Relaxed surfaces of HoRuSi (Pnma)

Miller indices refer to the conventional cell with roughly a = 7.0 Å, b = 4.3 Å, c = 7.0 Å. A slab's termination, or an adsorbate's site, needn't be the most stable one. Unless it was free, the lattice is the bulk crystal's, which may come from another functional.

A (101) slab (8 Ho, 8 Ru and 8 Si atoms), relaxed in RPBE:
24
Lattice="4.3305 0 0 0 10.0432 0 0 0 23.616" pbc="T T F"
Ho 3.248 9.121 7.739
Ho 1.083 4.234 7.755
Si 3.248 2.027 7.872
Ru 1.083 7.184 8.387
Ru 1.083 1.505 8.815
Si 3.248 6.101 8.757
Ru 3.248 3.741 9.633
Si 1.083 9.162 9.779
Ru 3.248 8.066 10.382
Ho 3.248 0.933 10.812
Si 1.083 2.984 10.781
Ho 1.083 6.048 10.906
Ho 3.248 3.995 12.71
Si 3.248 7.06 12.835
Ho 1.083 9.111 12.804
Ru 1.083 1.977 13.234
Si 3.248 0.882 13.837
Ru 1.083 6.302 13.983
Ru 3.248 8.538 14.801
Si 1.083 3.942 14.859
Ru 3.248 2.86 15.229
Si 1.083 8.016 15.744
Ho 1.083 0.923 15.877
Ho 3.248 5.809 15.861

A (101) slab with N added as an adsorbate (16 Ho, 1 N, 16 Ru and 16 Si atoms), relaxed in RPBE with the first 24 atoms held:
49
Lattice="8.6611 0 0 0 10.0432 0 0 0 23.616" pbc="T T F"
Ho 1.083 4.234 6.505
Ho 5.413 4.234 6.505
Ho 3.248 9.121 6.489
Ho 7.578 9.121 6.489
Si 3.248 2.027 6.622
Si 7.578 2.027 6.622
Ru 1.083 7.184 7.137
Ru 5.413 7.184 7.137
Si 3.248 6.101 7.507
Si 7.578 6.101 7.507
Ru 1.083 1.505 7.565
Ru 5.413 1.505 7.565
Ru 3.248 3.741 8.383
Ru 7.578 3.741 8.383
Si 1.083 9.162 8.529
Si 5.413 9.162 8.529
Ru 3.248 8.066 9.132
Ru 7.578 8.066 9.132
Si 1.083 2.984 9.531
Si 5.413 2.984 9.531
Ho 3.248 0.933 9.562
Ho 7.578 0.933 9.562
Ho 1.083 6.048 9.656
Ho 5.413 6.048 9.656
Ho 3.265 4.018 11.459
Ho 7.561 4.018 11.459
Ho 5.413 9.117 11.534
Si 3.246 7.055 11.6
Si 7.58 7.055 11.6
Ho 1.083 9.095 11.553
Ru 1.083 1.962 11.958
Ru 5.413 1.995 11.976
Si 3.251 0.897 12.588
Si 7.575 0.897 12.588
Ru 5.413 6.306 12.702
Ru 1.083 6.343 12.804
Si 1.083 3.922 13.527
Ru 3.267 8.573 13.527
Ru 7.559 8.573 13.527
Si 5.413 3.98 13.627
Ru 3.246 2.886 13.95
Ru 7.58 2.886 13.95
Si 5.413 8.039 14.435
Si 1.083 8.081 14.532
Ho 1.083 1.031 14.638
Ho 5.413 0.957 14.618
Ho 3.185 5.837 14.774
Ho 7.641 5.837 14.774
N 1.083 6.444 15.215

A (101) slab with N added as an adsorbate (16 Ho, 1 N, 16 Ru and 16 Si atoms), relaxed in RPBE with the first 24 atoms held:
49
Lattice="8.6611 0 0 0 10.0432 0 0 0 23.616" pbc="T T F"
Ho 1.083 4.234 6.505
Ho 5.413 4.234 6.505
Ho 3.248 9.121 6.489
Ho 7.578 9.121 6.489
Si 3.248 2.027 6.622
Si 7.578 2.027 6.622
Ru 1.083 7.184 7.137
Ru 5.413 7.184 7.137
Si 3.248 6.101 7.507
Si 7.578 6.101 7.507
Ru 1.083 1.505 7.565
Ru 5.413 1.505 7.565
Ru 3.248 3.741 8.383
Ru 7.578 3.741 8.383
Si 1.083 9.162 8.529
Si 5.413 9.162 8.529
Ru 3.248 8.066 9.132
Ru 7.578 8.066 9.132
Si 1.083 2.984 9.531
Si 5.413 2.984 9.531
Ho 3.248 0.933 9.562
Ho 7.578 0.933 9.562
Ho 1.083 6.048 9.656
Ho 5.413 6.048 9.656
Ho 3.281 4.024 11.472
Ho 7.545 4.024 11.472
Ho 5.413 9.134 11.536
Si 3.288 7.055 11.574
Si 7.539 7.055 11.574
Ho 1.083 9.115 11.56
Ru 1.083 1.973 11.961
Ru 5.413 1.995 11.988
Ru 1.083 6.339 12.54
Si 3.251 0.908 12.602
Si 7.575 0.908 12.602
Ru 5.413 6.294 12.715
Si 1.083 3.961 13.5
Ru 3.261 8.547 13.515
Ru 7.565 8.547 13.515
Si 5.413 4.013 13.698
Ru 3.236 2.902 13.963
Ru 7.59 2.902 13.963
Si 5.413 8.022 14.418
Si 1.083 7.984 14.492
Ho 1.083 1.019 14.633
Ho 5.413 0.955 14.622
Ho 3.031 5.881 14.871
Ho 7.796 5.881 14.871
N 1.083 6.637 15.628

A (101) slab with N added as an adsorbate (16 Ho, 1 N, 16 Ru and 16 Si atoms), relaxed in RPBE with the first 24 atoms held:
49
Lattice="8.6611 0 0 0 10.0432 0 0 0 23.616" pbc="T T F"
Ho 1.083 4.234 6.505
Ho 5.413 4.234 6.505
Ho 3.248 9.121 6.489
Ho 7.578 9.121 6.489
Si 3.248 2.027 6.622
Si 7.578 2.027 6.622
Ru 1.083 7.184 7.137
Ru 5.413 7.184 7.137
Si 3.248 6.101 7.507
Si 7.578 6.101 7.507
Ru 1.083 1.505 7.565
Ru 5.413 1.505 7.565
Ru 3.248 3.741 8.383
Ru 7.578 3.741 8.383
Si 1.083 9.162 8.529
Si 5.413 9.162 8.529
Ru 3.248 8.066 9.132
Ru 7.578 8.066 9.132
Si 1.083 2.984 9.531
Si 5.413 2.984 9.531
Ho 3.248 0.933 9.562
Ho 7.578 0.933 9.562
Ho 1.083 6.048 9.656
Ho 5.413 6.048 9.656
Ho 3.248 3.99 11.451
Ho 7.578 3.998 11.471
Ho 1.08 9.082 11.546
Ho 5.416 9.082 11.546
Si 7.578 7.047 11.569
Si 3.248 7.051 11.601
Ru 1.083 1.952 11.992
Ru 5.413 1.952 11.992
Si 3.248 0.88 12.558
Si 7.578 0.867 12.561
Ru 1.082 6.313 12.709
Ru 5.413 6.313 12.709
Si 1.112 3.914 13.561
Si 5.384 3.914 13.561
Ru 7.578 8.488 13.561
Ru 3.248 8.569 13.664
Ru 3.248 2.804 13.986
Ru 7.578 2.844 13.963
N 3.248 0.577 14.474
Si 1.047 7.898 14.522
Si 5.449 7.898 14.522
Ho 3.248 5.732 14.554
Ho 7.578 5.726 14.604
Ho 1.025 0.769 14.665
Ho 5.471 0.769 14.665
